Relaxed point defects in SbAsS3 (Pnma)

Each is one defect in a periodic cell, named by the atoms that it adds and removes. Nearby atoms may have rearranged, and its site needn't be the most stable one. Unless it was free, the lattice is the bulk crystal's, which may come from another functional.

Ge in place of one As atom (As11GeS36Sb12, charge -1), loosely relaxed in r2SCAN+rVV10:
60
Lattice="0 -11.1304 0 -11.2779 0 0 0 0 -11.2988" pbc="T T T"
Sb -9.303 -6.53 -11.069
Sb -9.301 -2.807 -11.066
Sb -9.314 -10.236 -11.042
S -4.3 -10.207 -10.589
S -4.323 -6.484 -10.613
S -4.322 -2.802 -10.614
S -10.54 -8.375 -9.871
As -6.166 -8.355 -9.876
S -10.53 -4.667 -9.901
As -6.158 -4.647 -9.892
S -10.54 -0.96 -9.867
As -6.163 -0.934 -9.876
S -7.668 -10.211 -9.095
S -7.678 -6.509 -9.104
S -7.677 -2.783 -9.101
S -2.028 -6.449 -7.956
S -2.026 -2.835 -7.959
S -1.959 -10.213 -7.89
As -0.619 -4.65 -7.152
S -4.907 -8.388 -7.131
S -4.966 -4.665 -7.121
S -4.914 -0.928 -7.134
As -0.409 -8.413 -7.021
As -0.407 -0.881 -7.021
S -10.01 -10.201 -6.348
S -9.905 -6.523 -6.312
S -9.896 -2.746 -6.306
Sb -3.626 -10.225 -5.993
Sb -3.627 -6.518 -6.011
Sb -3.631 -2.796 -6.021
Sb -7.533 -4.608 -5.411
Sb -7.663 -8.326 -5.281
Sb -7.678 -0.895 -5.281
S -1.404 -4.636 -5.056
S -1.386 -8.329 -5.001
S -1.38 -0.949 -4.996
As -10.706 -6.471 -4.22
S -6.312 -6.449 -4.24
As -10.71 -2.782 -4.218
S -6.316 -2.76 -4.242
Ge -10.938 -10.194 -4.11
S -6.39 -10.176 -4.135
S -9.229 -4.629 -3.454
S -9.262 -8.233 -3.365
S -9.269 -1.013 -3.357
S -3.604 -8.342 -2.176
S -3.602 -4.64 -2.197
S -3.603 -0.934 -2.171
As -5.128 -10.202 -1.401
S -0.767 -10.183 -1.369
As -5.125 -6.488 -1.427
S -0.738 -6.485 -1.404
As -5.128 -2.784 -1.428
S -0.743 -2.75 -1.398
S -6.974 -8.356 -0.692
S -6.992 -4.641 -0.7
S -6.972 -0.925 -0.692
Sb -1.99 -8.319 -0.203
Sb -1.961 -4.619 -0.237
Sb -1.992 -0.91 -0.195

Ge in place of one As atom (As11GeS36Sb12, charge +1), loosely relaxed in r2SCAN+rVV10:
60
Lattice="0 -11.1304 0 -11.2779 0 0 0 0 -11.2988" pbc="T T T"
Sb -9.171 -10.26 -11.075
Sb -9.555 -6.583 -11.119
Sb -9.287 -2.878 -11.019
S -3.999 -6.587 -10.765
S -4.203 -2.627 -10.658
S -4.371 -10.274 -10.645
As -5.861 -0.931 -10.053
S -10.7 -8.447 -10.011
S -10.729 -4.728 -9.945
S -10.424 -0.973 -9.906
As -6.254 -8.389 -9.847
As -6.353 -4.778 -9.75
S -7.812 -6.559 -9.155
S -7.66 -10.028 -9.075
S -7.698 -3.092 -9.054
S -2.014 -10.022 -7.837
S -2.136 -6.481 -7.735
S -2.061 -2.923 -7.742
As -0.515 -8.45 -7.082
As -0.709 -4.678 -7.087
S -4.826 -0.914 -7.065
S -5.022 -8.323 -7.008
S -5.008 -4.637 -6.914
As -0.236 -0.892 -6.924
S -10.018 -10.23 -6.309
S -9.901 -2.661 -6.301
S -9.725 -6.488 -6.192
Sb -3.686 -10.151 -5.896
Sb -3.8 -6.508 -5.811
Sb -3.707 -2.774 -5.819
Sb -7.712 -8.331 -5.276
Sb -7.677 -4.595 -5.332
Sb -7.551 -0.858 -5.265
S -1.157 -8.376 -4.86
S -1.271 -4.714 -4.891
S -1.227 -0.737 -4.891
As -10.804 -6.483 -4.245
S -6.328 -2.705 -4.164
Ge -10.831 -10.22 -4.082
S -6.264 -10.16 -4.148
S -6.526 -6.47 -4.11
As -10.684 -2.771 -4.147
S -9.239 -4.432 -3.352
S -9.302 -0.826 -3.364
S -9.334 -8.563 -3.317
S -3.68 -8.598 -2.434
S -3.644 -0.947 -2.41
S -3.612 -4.471 -2.27
S -0.52 -10.183 -1.831
As -5.184 -10.163 -1.546
S -0.886 -6.45 -1.53
S -0.634 -2.784 -1.521
As -5.002 -2.744 -1.513
As -5.208 -6.394 -1.378
S -6.896 -8.289 -0.74
S -6.828 -4.77 -0.679
S -7.056 -0.986 -0.642
Sb -1.857 -0.837 -0.631
Sb -2.184 -8.3 -0.474
Sb -1.97 -4.564 -0.275

Ge in place of one As atom (As11GeS36Sb12, atomic moments summing to 0.7 μB), relaxed in r2SCAN+rVV10:
60
Lattice="0 -11.1304 0 -11.2779 0 0 0 0 -11.2988" pbc="T T T"
Sb -9.241 -10.25 -11.058
Sb -9.375 -6.543 -11.042
Sb -9.321 -2.847 -11.016
S -4.161 -6.559 -10.673
S -4.357 -10.255 -10.622
S -4.231 -2.737 -10.649
As -6.027 -0.908 -9.955
S -10.556 -8.413 -9.898
As -6.135 -8.398 -9.89
S -10.614 -4.698 -9.883
S -10.489 -0.956 -9.864
As -6.244 -4.676 -9.809
S -7.608 -10.171 -9.101
S -7.695 -6.499 -9.104
S -7.666 -2.932 -9.082
S -1.985 -10.135 -7.854
S -2.06 -2.852 -7.855
S -2.082 -6.436 -7.833
S -4.948 -8.34 -7.073
As -0.649 -4.639 -7.114
S -4.902 -0.905 -7.098
As -0.457 -8.421 -7.049
S -4.991 -4.629 -6.999
As -0.38 -0.853 -7.006
S -10.027 -10.2 -6.395
S -9.866 -6.496 -6.276
S -9.917 -2.711 -6.3
Sb -3.676 -10.19 -5.932
Sb -3.716 -6.493 -5.911
Sb -3.676 -2.76 -5.926
Sb -7.65 -4.593 -5.372
Sb -7.667 -8.315 -5.302
Sb -7.646 -0.875 -5.295
S -1.336 -4.627 -4.959
S -1.285 -8.364 -4.933
S -1.312 -0.846 -4.945
Ge -10.837 -10.185 -4.174
S -6.332 -10.164 -4.182
As -10.783 -6.475 -4.236
S -6.431 -6.459 -4.18
As -10.77 -2.776 -4.21
S -6.39 -2.733 -4.197
S -9.321 -8.402 -3.383
S -9.28 -4.565 -3.415
S -9.306 -0.845 -3.385
S -3.626 -8.468 -2.282
S -3.613 -0.918 -2.286
S -3.61 -4.607 -2.225
S -0.627 -10.203 -1.595
As -5.138 -10.202 -1.489
As -5.133 -6.469 -1.392
S -0.771 -6.483 -1.449
As -5.104 -2.808 -1.435
S -0.715 -2.805 -1.444
S -6.945 -8.338 -0.701
S -6.899 -4.69 -0.684
S -6.99 -0.97 -0.684
Sb -1.98 -8.369 -0.377
Sb -1.936 -0.904 -0.403
Sb -2.018 -4.63 -0.237

One interstitial H atom (As12HS36Sb12, charge +1), loosely relaxed in r2SCAN+rVV10:
61
Lattice="0 -11.1304 0 -11.2779 0 0 0 0 -11.2988" pbc="T T T"
Sb -9.269 -10.227 -10.994
Sb -9.282 -6.514 -11.002
Sb -9.277 -2.81 -11.007
S -4.221 -10.208 -10.633
S -4.274 -6.488 -10.634
S -4.284 -2.786 -10.638
As -6.129 -8.347 -9.865
As -6.089 -4.643 -9.891
As -6.128 -0.943 -9.876
S -10.529 -8.368 -9.844
S -10.519 -4.657 -9.838
S -10.527 -0.953 -9.846
S -7.631 -10.206 -9.06
S -7.617 -6.502 -9.069
S -7.616 -2.785 -9.07
S -1.984 -10.2 -7.893
S -2.098 -6.442 -7.825
S -2.089 -2.848 -7.835
As -0.495 -8.323 -7.07
S -4.989 -4.669 -7.058
As -0.68 -4.65 -7.139
As -0.485 -0.974 -7.072
S -4.919 -8.418 -6.983
S -4.898 -0.911 -7.033
S -10.009 -10.195 -6.344
S -9.891 -6.515 -6.319
S -9.883 -2.743 -6.329
Sb -3.479 -10.24 -5.92
Sb -3.795 -2.792 -5.867
Sb -3.788 -6.532 -5.846
Sb -7.821 -8.236 -5.454
Sb -7.605 -4.616 -5.46
Sb -7.824 -0.986 -5.479
S -1.358 -8.322 -4.983
S -1.285 -4.624 -4.957
S -1.35 -0.953 -4.988
S -6.442 -6.474 -4.261
S -6.434 -2.742 -4.283
As -10.842 -10.19 -4.213
S -6.429 -10.167 -4.211
As -10.785 -6.412 -4.231
As -10.784 -2.835 -4.235
S -9.262 -4.619 -3.464
S -9.297 -8.363 -3.436
S -9.283 -0.887 -3.446
H -7.285 -10.234 -3.154
S -3.561 -8.355 -2.222
S -3.598 -4.634 -2.227
S -3.561 -0.916 -2.223
S -0.674 -2.765 -1.454
As -4.997 -10.198 -1.428
S -0.668 -10.182 -1.417
As -5.116 -6.49 -1.421
S -0.677 -6.47 -1.448
As -5.118 -2.78 -1.429
S -6.955 -8.335 -0.657
S -6.937 -4.64 -0.688
S -6.961 -0.94 -0.666
Sb -1.918 -8.318 -0.271
Sb -1.932 -4.614 -0.301
Sb -1.914 -0.914 -0.274

One interstitial H atom (As12HS36Sb12, charge -1), loosely relaxed in r2SCAN+rVV10:
61
Lattice="0 -11.1304 0 -11.2779 0 0 0 0 -11.2988" pbc="T T T"
Sb -9.39 -6.569 -11.253
Sb -9.063 -10.258 -11.098
Sb -9.219 -2.79 -11.052
Sb -1.677 -4.29 -10.934
S -4.004 -2.82 -10.794
S -4.276 -10.205 -10.688
S -4.304 -6.637 -10.648
As -5.991 -8.2 -10.029
S -10.483 -0.998 -9.957
S -10.347 -8.367 -9.882
S -10.5 -4.756 -9.882
H -1.321 -2.945 -9.868
As -6.115 -0.843 -9.91
As -6.16 -4.639 -9.792
S -7.557 -6.342 -9.164
S -7.65 -2.903 -9.081
S -7.612 -10.426 -9.05
S -2.201 -10.445 -7.899
S -2.174 -6.202 -7.86
S -2.371 -2.75 -7.63
As -0.824 -0.991 -7.192
S -4.845 -8.324 -7.088
As -0.748 -4.6 -7.07
As -0.312 -8.304 -6.984
S -5.098 -4.583 -6.885
S -5.129 -0.967 -6.917
S -10.049 -10.081 -6.421
S -10.118 -6.527 -6.413
S -9.835 -2.774 -6.255
Sb -3.7 -10.206 -5.891
Sb -3.695 -6.481 -5.849
Sb -3.958 -2.756 -5.633
Sb -7.595 -8.273 -5.397
Sb -7.712 -4.611 -5.367
Sb -7.714 -0.83 -5.425
S -1.494 -8.338 -5.077
S -1.316 -0.946 -4.968
S -1.37 -4.515 -4.899
As -10.882 -2.777 -4.31
As -10.821 -10.206 -4.238
S -6.415 -10.102 -4.232
S -6.373 -6.47 -4.2
As -10.772 -6.526 -4.105
S -6.657 -2.714 -4.132
S -9.274 -8.289 -3.474
S -9.34 -4.811 -3.391
S -9.328 -0.679 -3.445
S -3.458 -8.345 -2.287
S -3.66 -4.857 -2.311
S -3.456 -0.711 -2.337
As -4.882 -10.22 -1.563
S -0.485 -10.194 -1.503
S -0.397 -6.554 -1.491
As -5.034 -6.51 -1.525
As -5.013 -3.086 -1.465
S -0.822 -2.845 -1.467
S -7.072 -8.369 -0.674
S -6.752 -4.596 -0.737
S -7.021 -1.002 -0.663
Sb -1.682 -8.32 -0.415
Sb -1.864 -0.875 -0.358

One interstitial H atom (As12HS36Sb12, atomic moments summing to 0.5 μB), loosely relaxed in r2SCAN+rVV10:
61
Lattice="0 -11.1304 0 -11.2779 0 0 0 0 -11.2988" pbc="T T T"
Sb -9.207 -10.217 -11.024
Sb -9.271 -6.492 -11.021
Sb -9.29 -2.809 -10.986
S -4.216 -2.722 -10.684
S -4.208 -6.51 -10.632
S -4.257 -10.179 -10.521
As -6.037 -8.378 -9.909
S -10.574 -4.662 -9.865
As -6.024 -0.876 -9.923
S -10.435 -8.357 -9.827
As -6.174 -4.627 -9.823
S -10.464 -0.936 -9.829
S -7.563 -10.216 -9.079
S -7.624 -6.387 -9.089
S -7.619 -2.853 -9.074
S -2.053 -10.323 -7.93
S -2.249 -2.958 -7.895
S -2.17 -6.393 -7.801
As -0.794 -4.608 -7.197
S -4.98 -0.964 -7.059
As -0.525 -0.819 -7.077
As -0.524 -8.238 -7.023
S -5.167 -4.737 -7.036
S -4.969 -8.448 -6.948
S -10.129 -10.237 -6.4
S -10.01 -6.639 -6.367
S -9.853 -2.75 -6.326
Sb -3.484 -10.301 -5.915
Sb -3.851 -2.834 -5.934
Sb -3.867 -6.527 -5.782
Sb -7.886 -0.944 -5.576
Sb -7.591 -4.651 -5.468
Sb -7.557 -8.431 -5.404
S -1.535 -8.349 -5.036
S -1.311 -4.589 -4.952
S -1.442 -1.01 -5.019
As -10.774 -6.496 -4.251
As -10.885 -2.949 -4.341
S -6.573 -2.73 -4.278
As -10.754 -10.219 -4.15
S -6.404 -6.445 -4.184
S -6.136 -9.964 -3.945
S -9.275 -8.422 -3.478
S -9.345 -4.773 -3.492
S -9.234 -0.728 -3.473
H -7.199 -10.235 -3.147
S -3.473 -8.398 -2.188
S -3.582 -4.649 -2.219
S -3.505 -0.789 -2.233
As -4.893 -10.122 -1.469
S -0.543 -10.16 -1.381
S -0.686 -6.455 -1.399
As -5.087 -6.415 -1.4
As -5.156 -2.753 -1.42
S -0.707 -2.753 -1.446
S -6.933 -8.313 -0.659
S -6.854 -4.607 -0.735
S -6.929 -0.955 -0.693
Sb -1.884 -0.89 -0.289
Sb -1.844 -8.317 -0.23
Sb -1.977 -4.593 -0.247

One interstitial Cu atom (As12CuS36Sb12, charge +1), loosely relaxed in r2SCAN+rVV10:
61
Lattice="0 -11.1304 0 -11.2779 0 0 0 0 -11.2988" pbc="T T T"
Sb -9.343 -10.196 -11.091
Sb -9.325 -6.513 -11.065
Sb -9.334 -2.832 -11.094
S -4.359 -6.493 -10.553
S -4.281 -10.202 -10.522
S -4.284 -2.803 -10.536
S -10.568 -8.356 -9.882
As -6.19 -8.338 -9.854
S -10.563 -4.666 -9.886
As -6.194 -4.669 -9.855
S -10.596 -0.947 -9.946
As -6.396 -0.934 -9.845
S -7.773 -10.22 -9.08
S -7.707 -6.5 -9.082
S -7.778 -2.768 -9.08
Cu -3.425 -0.964 -9.093
S -2.054 -10.338 -7.937
S -1.996 -6.5 -7.874
S -2.039 -2.68 -7.938
S -4.907 -0.957 -7.179
S -4.863 -8.369 -7.078
As -0.471 -8.292 -7.076
S -4.861 -4.668 -7.08
As -0.474 -4.714 -7.08
As -0.471 -0.935 -7.121
S -9.908 -10.17 -6.351
S -10.013 -6.506 -6.387
S -9.906 -2.808 -6.349
Sb -3.625 -10.229 -5.941
Sb -3.621 -6.516 -5.888
Sb -3.627 -2.801 -5.944
Sb -7.506 -8.319 -5.394
Sb -7.513 -4.621 -5.403
Sb -7.669 -0.898 -5.388
S -1.37 -8.391 -5.014
S -1.369 -4.599 -5.021
S -1.256 -0.925 -4.991
As -10.776 -10.182 -4.278
As -10.775 -2.767 -4.28
S -6.344 -2.746 -4.253
S -6.353 -10.186 -4.228
As -10.675 -6.478 -4.2
S -6.267 -6.462 -4.217
S -9.225 -8.268 -3.476
S -9.222 -4.697 -3.48
S -9.275 -0.917 -3.455
S -3.629 -8.355 -2.16
S -3.627 -4.615 -2.157
S -3.575 -0.921 -2.145
S -0.709 -10.13 -1.456
S -0.717 -2.791 -1.451
As -5.073 -10.235 -1.352
As -5.158 -6.492 -1.375
S -0.74 -6.462 -1.444
As -5.065 -2.739 -1.367
S -6.985 -8.349 -0.659
S -6.994 -4.634 -0.658
S -7.064 -0.921 -0.681
Sb -1.954 -8.3 -0.235
Sb -1.956 -4.623 -0.228
Sb -1.808 -0.895 -0.246

One interstitial Cu atom (As12CuS36Sb12, charge +3), relaxed in r2SCAN+rVV10:
61
Lattice="0 -11.1304 0 -11.2779 0 0 0 0 -11.2988" pbc="T T T"
Sb -9.595 -3.3 -11.16
Sb -9.354 -10.707 -11.03
Sb -9.228 -7.02 -11.035
S -4.143 -10.529 -10.655
S -4.379 -6.946 -10.575
S -4.088 -3.2 -10.598
As -5.91 -8.671 -9.932
S -10.664 -1.458 -9.887
S -10.401 -8.843 -9.77
S -10.566 -5.172 -9.845
As -6.198 -5.121 -9.756
As -6.639 -1.499 -9.744
S -7.82 -3.326 -9.072
Cu -4.356 -1.562 -9.071
S -7.804 -10.931 -8.961
S -7.614 -6.855 -9.043
S -2.368 -2.199 -8.005
S -2.089 -9.858 -7.934
S -2.132 -6.037 -7.846
S -5.014 -0.594 -7.159
As -0.639 -8.035 -7.129
As -0.476 -4.503 -7.127
As -0.561 -0.47 -7.123
S -4.888 -7.917 -6.999
S -5.038 -4.245 -6.973
S -10.112 -9.787 -6.36
S -10.111 -6.091 -6.413
S -9.899 -2.373 -6.286
Sb -3.572 -9.759 -5.873
Sb -3.718 -2.376 -5.886
Sb -3.708 -6.064 -5.806
Sb -7.396 -7.924 -5.394
Sb -7.543 -4.214 -5.367
Sb -7.778 -0.499 -5.314
S -1.589 -8.029 -5.092
S -1.364 -4.127 -5.065
S -1.351 -0.537 -5.019
As -10.917 -2.511 -4.324
As -10.821 -9.864 -4.183
S -6.333 -9.773 -4.2
As -10.686 -6.147 -4.167
S -6.3 -6.053 -4.131
S -6.524 -2.325 -4.12
S -9.257 -7.897 -3.552
S -9.342 -4.385 -3.451
S -9.341 -0.358 -3.388
S -3.524 -8.81 -2.267
S -3.52 -1.317 -2.207
S -3.574 -5.067 -2.079
As -4.96 -10.476 -1.486
S -0.572 -6.907 -1.471
S -0.591 -10.618 -1.424
As -5.208 -6.656 -1.435
S -0.684 -3.265 -1.402
As -5.066 -2.982 -1.365
S -6.943 -8.816 -0.6
S -6.876 -5.045 -0.636
S -6.934 -1.418 -0.617
Sb -1.895 -8.781 -0.339
Sb -1.808 -5.165 -0.196
Sb -1.873 -1.327 -0.239

One interstitial Cu atom (As12CuS36Sb12, charge -1), relaxed in r2SCAN+rVV10:
61
Lattice="0 -11.1304 0 -11.2779 0 0 0 0 -11.2988" pbc="T T T"
Sb -9.413 -10.071 -11.222
Sb -9.391 -6.529 -11.077
Sb -9.077 -2.83 -11.114
Sb -1.481 -1.033 -11.144
S -4.135 -6.505 -10.661
S -4.695 -2.778 -10.588
S -4.442 -10.374 -10.543
S -10.658 -4.713 -9.99
S -10.783 -8.381 -9.901
As -6.296 -4.597 -9.857
S -10.458 -0.871 -9.912
As -6.205 -0.734 -9.934
As -6.289 -8.298 -9.811
Cu -2.665 -2.753 -9.774
S -7.742 -9.977 -9.126
S -7.834 -6.615 -9.083
S -7.795 -3.026 -8.976
S -2.054 -6.425 -7.852
S -2.003 -10.289 -7.832
S -2.093 -2.878 -7.683
S -4.827 -8.402 -7.101
As -0.578 -4.72 -7.139
S -4.911 -1.001 -7.077
As -0.415 -8.396 -7.025
S -4.998 -4.696 -7.016
As -0.428 -0.79 -7.029
S -10.021 -10.168 -6.473
S -9.96 -6.544 -6.373
S -9.818 -2.734 -6.313
Sb -3.672 -10.272 -5.887
Sb -3.672 -6.524 -5.894
Sb -3.808 -2.845 -5.795
Sb -7.525 -8.352 -5.443
Sb -7.676 -4.655 -5.436
Sb -7.643 -0.9 -5.437
S -1.272 -4.663 -4.974
S -1.33 -8.37 -4.943
S -1.284 -0.945 -4.946
S -6.291 -10.198 -4.272
S -6.364 -6.512 -4.256
S -6.46 -2.772 -4.288
As -10.743 -2.631 -4.276
As -10.779 -6.385 -4.247
As -10.75 -10.018 -4.124
S -9.168 -8.384 -3.511
S -9.251 -4.71 -3.455
S -9.229 -0.848 -3.457
S -3.465 -4.306 -2.256
S -3.62 -8.641 -2.247
S -3.512 -0.966 -2.106
S -0.321 -9.937 -1.681
S -0.803 -6.455 -1.596
As -4.942 -2.746 -1.604
As -4.968 -10.37 -1.485
S -0.476 -2.601 -1.484
As -5.112 -6.725 -1.293
S -6.866 -8.247 -0.727
S -7.187 -4.727 -0.638
S -7.266 -0.895 -0.603
Sb -1.724 -8.371 -0.366
Sb -1.735 -4.394 -0.306

One interstitial Cu atom (As12CuS36Sb12, atomic moments summing to 0.6 μB), loosely relaxed in r2SCAN+rVV10:
61
Lattice="0 -11.1304 0 -11.2779 0 0 0 0 -11.2988" pbc="T T T"
Sb -9.404 -10.128 -11.144
Sb -9.421 -6.521 -11.068
Sb -9.099 -2.824 -11.13
S -4.226 -6.478 -10.615
S -4.704 -2.738 -10.607
S -4.439 -10.355 -10.537
S -10.68 -4.697 -9.998
S -10.763 -8.355 -9.88
S -10.512 -0.905 -9.945
As -6.196 -0.786 -9.943
As -6.282 -8.319 -9.794
As -6.334 -4.655 -9.837
Cu -2.702 -2.755 -9.79
S -7.777 -9.978 -9.117
S -7.827 -6.566 -9.08
S -7.803 -2.994 -9.015
S -1.975 -10.229 -7.85
S -2.007 -6.475 -7.837
S -1.993 -2.848 -7.753
S -4.835 -8.385 -7.066
S -4.929 -4.696 -7.066
As -0.458 -4.736 -7.121
S -4.871 -0.973 -7.123
As -0.486 -8.35 -7.048
As -0.377 -0.792 -7.035
S -9.966 -10.176 -6.382
S -9.93 -6.527 -6.344
S -9.832 -2.757 -6.349
Sb -3.629 -10.259 -5.902
Sb -3.651 -6.508 -5.876
Sb -3.755 -2.823 -5.876
Sb -7.493 -8.347 -5.394
Sb -7.635 -4.655 -5.433
Sb -7.612 -0.894 -5.434
S -1.238 -4.645 -4.988
S -1.262 -0.942 -4.971
S -1.322 -8.349 -4.942
S -6.272 -10.201 -4.25
S -6.392 -2.767 -4.316
As -10.728 -2.693 -4.29
As -10.724 -10.09 -4.178
S -6.332 -6.488 -4.225
As -10.748 -6.415 -4.237
S -9.184 -8.384 -3.478
S -9.22 -4.668 -3.461
S -9.207 -0.872 -3.469
S -3.649 -8.58 -2.181
S -3.524 -4.34 -2.232
S -3.476 -0.937 -2.11
S -0.52 -10.045 -1.558
S -0.85 -6.491 -1.586
As -4.945 -2.716 -1.622
As -4.986 -10.305 -1.462
S -0.516 -2.683 -1.544
As -5.217 -6.662 -1.261
S -6.888 -8.275 -0.7
S -7.151 -4.727 -0.649
S -7.276 -0.885 -0.606
Sb -1.809 -8.355 -0.275
Sb -1.782 -4.474 -0.32
Sb -1.556 -1.023 -0.062

One interstitial Cu atom (As12CuS36Sb12, charge +2, atomic moments summing to 0.8 μB), relaxed in r2SCAN+rVV10:
61
Lattice="0 -11.1304 0 -11.2779 0 0 0 0 -11.2988" pbc="T T T"
Sb -9.45 -9.747 -11.154
Sb -9.26 -6.03 -11.103
Sb -9.309 -2.323 -11.061
S -4.116 -9.753 -10.564
S -4.372 -6.058 -10.558
S -4.079 -2.435 -10.613
S -10.522 -7.866 -9.895
As -6.013 -4.387 -9.863
S -10.454 -4.19 -9.857
S -10.629 -0.457 -9.946
As -6.169 -7.919 -9.808
As -6.565 -0.441 -9.728
S -7.81 -9.732 -9.07
S -7.636 -6.078 -9.091
Cu -4.214 -0.489 -9.118
S -7.799 -2.162 -8.995
S -2.235 -10.874 -7.978
S -2.046 -6.918 -7.865
S -2.055 -3.257 -7.916
As -0.544 -1.378 -7.174
As -0.443 -8.55 -7.1
S -4.901 -5.149 -7.06
As -0.552 -5.006 -7.133
S -4.969 -1.413 -7.114
S -4.895 -8.834 -7.032
S -10.048 -6.995 -6.389
S -9.915 -10.658 -6.335
S -9.963 -3.246 -6.336
Sb -3.64 -10.669 -5.874
Sb -3.639 -6.979 -5.852
Sb -3.635 -3.29 -5.934
Sb -7.473 -8.801 -5.377
Sb -7.462 -5.093 -5.385
Sb -7.697 -1.361 -5.357
S -1.408 -8.856 -5.088
S -1.388 -5.047 -5.043
S -1.31 -1.413 -5.049
As -10.748 -10.566 -4.272
As -10.829 -3.138 -4.263
S -6.368 -10.673 -4.176
As -10.699 -6.874 -4.186
S -6.276 -6.944 -4.165
S -6.375 -3.224 -4.194
S -9.232 -8.768 -3.49
S -9.236 -5.193 -3.519
S -9.289 -1.392 -3.426
S -3.552 -4.215 -2.195
S -3.524 -0.483 -2.221
S -3.569 -7.871 -2.135
S -0.65 -9.68 -1.482
S -0.605 -6.008 -1.504
S -0.633 -2.33 -1.468
As -5.022 -9.938 -1.358
As -5.137 -6.203 -1.433
As -4.982 -2.452 -1.391
S -6.908 -7.928 -0.63
S -6.914 -4.159 -0.603
S -6.933 -0.452 -0.606
Sb -1.81 -7.829 -0.27
Sb -1.862 -4.163 -0.291
Sb -1.834 -0.465 -0.288

One interstitial Zn atom (As12S36Sb12Zn, charge +2), relaxed in r2SCAN+rVV10:
61
Lattice="0 -11.1304 0 -11.2779 0 0 0 0 -11.2988" pbc="T T T"
Sb -9.252 -9.508 -11.125
Sb -9.206 -5.766 -11.064
Sb -9.422 -2.114 -11.107
S -4.359 -9.44 -10.678
S -4.128 -2.073 -10.743
S -4.375 -5.869 -10.648
As -6.09 -7.857 -9.935
S -10.426 -7.642 -9.907
S -10.625 -3.94 -9.918
S -10.622 -0.294 -9.872
As -5.98 -4.254 -9.83
As -6.3 -0.294 -9.736
S -7.693 -9.639 -9.079
S -7.651 -5.673 -9.079
S -7.831 -2.039 -9.061
S -2.269 -0.026 -8.037
S -2.05 -7.036 -7.909
S -2.27 -3.575 -7.887
Zn -9.732 -1.38 -7.778
As -0.999 -1.716 -7.332
As -0.587 -5.297 -7.222
S -4.802 -9.051 -7.141
As -0.47 -8.785 -7.111
S -4.989 -5.394 -7.111
S -5.056 -1.732 -7.054
S -9.745 -10.659 -6.363
S -10.11 -7.194 -6.383
S -9.745 -3.431 -6.388
Sb -3.649 -10.913 -5.943
Sb -3.67 -7.219 -5.868
Sb -3.923 -3.557 -5.828
Sb -7.353 -1.585 -5.452
Sb -7.433 -9.015 -5.371
Sb -7.527 -5.399 -5.42
S -1.481 -9.056 -5.163
S -1.281 -1.657 -5.113
S -1.236 -5.25 -5.05
As -10.728 -3.158 -4.386
S -6.205 -10.859 -4.212
As -10.48 -10.765 -4.202
S -6.206 -7.157 -4.17
As -10.855 -6.889 -4.211
S -6.371 -3.53 -4.192
S -9.11 -9.047 -3.478
S -9.223 -5.412 -3.53
S -9.156 -1.489 -3.509
S -3.514 -11.096 -2.328
S -3.552 -4.121 -2.305
S -3.443 -7.605 -2.187
As -4.921 -9.437 -1.58
As -4.93 -5.815 -1.59
S -0.779 -2.047 -1.555
S -0.526 -9.462 -1.474
S -0.542 -5.772 -1.52
As -5.322 -2.108 -1.299
S -7.147 -7.712 -0.587
S -6.844 -3.876 -0.614
S -6.911 -0.327 -0.613
Sb -1.92 -3.927 -0.362
Sb -1.994 -0.188 -0.372
Sb -1.62 -7.618 -0.272

One interstitial Zn atom (As12S36Sb12Zn), relaxed in r2SCAN+rVV10:
61
Lattice="0 -11.1304 0 -11.2779 0 0 0 0 -11.2988" pbc="T T T"
Sb -9.679 -5.687 -11.259
Sb -9.794 -9.406 -11.191
Sb -9.432 -1.931 -10.899
S -4.115 -9.425 -10.68
S -4.429 -5.667 -10.66
S -3.88 -2.033 -10.586
S -10.65 -7.515 -9.816
As -6.161 -4.267 -9.798
As -6.285 -7.705 -9.725
S -10.436 -3.892 -9.722
S -10.671 -0.044 -9.716
As -6.432 -0.064 -9.581
S -7.695 -5.921 -9.165
S -7.814 -9.331 -9.089
S -7.816 -1.74 -8.919
S -2.082 -7.174 -7.819
S -2.141 -3.663 -7.802
S -2.151 -0.126 -7.807
As -0.674 -5.412 -7.169
S -4.847 -9.206 -7.085
S -5.061 -5.538 -7.109
As -0.643 -1.685 -7.131
S -5.087 -1.819 -7.04
As -0.405 -9.042 -6.926
S -10.038 -10.943 -6.201
S -10.083 -7.379 -6.238
S -9.804 -3.561 -6.152
Sb -3.724 -7.34 -5.866
Sb -3.916 -3.668 -5.903
Sb -3.765 -11.106 -5.846
Sb -7.687 -5.507 -5.373
Sb -7.649 -1.727 -5.401
Sb -7.539 -9.153 -5.266
S -1.495 -9.165 -5.006
S -1.242 -5.392 -4.965
S -1.275 -1.831 -4.968
S -6.296 -10.992 -4.164
S -6.495 -3.655 -4.215
As -10.853 -3.352 -4.194
S -6.29 -7.307 -4.143
As -10.885 -7.063 -4.103
As -10.638 -10.881 -4.018
S -9.182 -9.194 -3.351
S -9.229 -5.618 -3.398
S -9.229 -1.595 -3.377
As -4.422 -1.921 -2.923
S -3.173 -3.778 -2.538
S -3.2 -0.025 -2.335
S -3.555 -7.468 -2.184
As -5.287 -6.017 -1.453
S -0.563 -5.739 -1.486
As -5.002 -9.553 -1.4
S -0.697 -9.3 -1.356
S -0.622 -1.942 -1.169
Zn -5.637 -2.037 -0.869
S -6.827 -7.661 -0.686
S -7.051 -3.851 -0.533
S -6.868 -0.087 -0.526
Sb -1.901 -7.475 -0.231
Sb -2.166 -3.692 -0.249
Sb -2.149 -0.221 -0.008
